Relaxed structures from a DFT study of Zr on Si's site next to interstitial O in SiO2 (P3221)

They can include metastable forms, forms that only their symmetry keeps from distorting, and reference structures, such as a clean host or a free molecule. Many lattices were held, and may come from another functional. Learned potentials proposed many of the starting structures, and made any amorphous part.

A supercell with the defect (97 O, 47 Si and 1 Zr atoms, charge +2, net moment 2 μB), relaxed in HSE06:
145
Lattice="-12.2981 4.2602 0 -2.4596 -12.7805 0 7.3788 4.2602 10.8321" pbc="T T T"
Si -8.494 -6.235 0.002
Si -6.083 -2.039 0.005
Si -13.495 -6.133 0.102
Si -8.428 1.925 0.156
O -11.973 -5.97 0.598
O -2.126 -5.987 0.625
O -9.531 -1.805 0.565
O -4.612 -1.809 0.612
O -11.984 2.429 0.64
O -4.537 -10.26 0.661
O -7.08 -5.948 0.702
O -7.01 2.382 0.661
O -9.547 -6.804 1.094
O -11.985 -2.526 1.147
O -2.162 -2.549 1.108
O -4.53 1.694 1.11
O -4.593 -6.653 1.165
O -7.074 -2.5 1.188
O -9.553 1.743 1.219
O -2.094 -10.836 1.358
Si -10.983 -6.503 1.765
Si -6.042 -6.454 1.827
Si -1.147 -6.539 1.784
Si -3.601 -2.273 1.783
Si -8.553 -2.246 1.768
Si -5.935 1.954 1.834
Si -3.602 -10.706 1.903
Si -11.039 1.989 1.858
O -11.549 -7.894 2.36
O -6.503 -7.872 2.436
O -1.681 -7.929 2.403
O 0.791 -3.662 2.485
O -9.057 -3.594 2.48
O -4.115 -3.616 2.509
O -6.511 0.601 2.482
O -1.635 0.662 2.487
O -8.528 -1.042 2.849
O -3.518 -1.11 2.893
O -5.9 3.138 2.911
O -10.864 -5.43 2.957
O -6.01 -5.355 3.015
O -1.075 -5.443 2.97
O 1.36 -1.118 2.965
O -3.641 -9.581 3.053
Si -7.603 0.065 3.549
Si -7.435 -8.5 3.586
Si -2.614 -8.469 3.608
Si -9.974 -4.265 3.617
Si -0.17 -4.29 3.622
Si -2.606 0.011 3.601
Si -10.004 4.316 3.569
Si -5.068 -4.222 3.657
O -8.506 1.267 4.106
O -8.356 -7.344 4.226
O -3.474 -7.249 4.197
O -1.102 -3.14 4.243
O -3.576 1.134 4.23
O 1.368 1.207 4.193
O -10.959 -3.169 4.272
O -5.999 -3.054 4.302
O -9.054 3.732 4.738
O -1.699 -9.091 4.785
O -9.015 -4.856 4.784
O 0.769 -4.902 4.785
O -6.822 -0.578 4.805
O -1.706 -0.639 4.769
O -4.087 3.646 4.766
O -4.204 -4.842 4.87
Si -8.561 2.321 5.338
Si -8.507 -6.257 5.397
Si 1.237 -6.3 5.406
Si -3.633 -6.241 5.432
Si -1.212 -2.03 5.41
Si -6.068 -1.858 5.364
Si -3.625 2.242 5.407
Si 1.292 2.293 5.386
O -4.641 -1.444 5.958
O -7.106 2.488 6.004
O 2.752 2.539 6.022
O -9.585 -1.832 6.062
O 0.208 -1.791 6.119
O -2.17 2.448 6.054
O -7.096 -5.964 6.18
O -2.227 -5.965 6.165
O -4.652 -6.919 6.497
O -2.29 -2.559 6.497
O 2.72 -2.491 6.456
O 0.308 1.74 6.541
O -4.659 1.758 6.548
O -7.086 5.975 6.496
O 0.258 -6.766 6.59
O -7.036 -2.417 6.637
Si -3.726 -2.168 7.097
Si -6.085 -6.785 7.192
Si 1.31 -2.259 7.196
Si -8.567 -2.119 7.224
Si -1.151 1.939 7.189
Si -6.123 1.968 7.174
Si 3.779 2.039 7.153
Si -1.178 -6.493 7.264
O -4.596 -3.463 7.539
O -4.226 4.602 7.694
O -6.638 0.572 7.804
O -1.673 0.562 7.837
O -1.682 -7.884 7.9
O 0.872 -3.667 7.857
O 3.245 0.724 7.889
O -8.706 -3.598 7.971
Zr -6.374 -3.931 8.165
O 3.971 3.252 8.216
O 1.445 -1.141 8.349
O -1.047 -5.385 8.437
O 3.777 -5.311 8.399
O -3.542 -1.206 8.374
O -6.116 3.018 8.404
O -1.072 3.063 8.356
O -6.01 -5.794 8.477
Si 2.437 -8.514 9.015
Si -0.055 -4.252 9.032
Si -2.613 -0.042 9.001
Si 2.319 0.034 9.013
Si -7.551 0.09 9.044
Si -5.115 4.136 8.976
Si -0.132 4.178 9.001
O 1.553 -7.328 9.615
O 3.815 -3.02 9.647
O -3.575 1.086 9.628
O -5.967 5.352 9.605
O -3.293 -4.167 9.695
O -0.959 -3.086 9.672
O 1.32 1.126 9.657
O -1.112 5.313 9.683
O -6.244 -3.064 9.837
O -4.143 3.582 10.133
O 5.814 3.575 10.129
O 0.855 -4.884 10.201
O -1.677 -0.622 10.178
O -6.63 -0.521 10.218
O 3.273 -0.529 10.187
O 0.777 3.621 10.205
O -4.059 -4.906 10.286
Si 1.409 -6.253 10.823
Si 3.784 -1.912 10.828
Si -3.625 2.203 10.788
Si 6.253 2.166 10.801
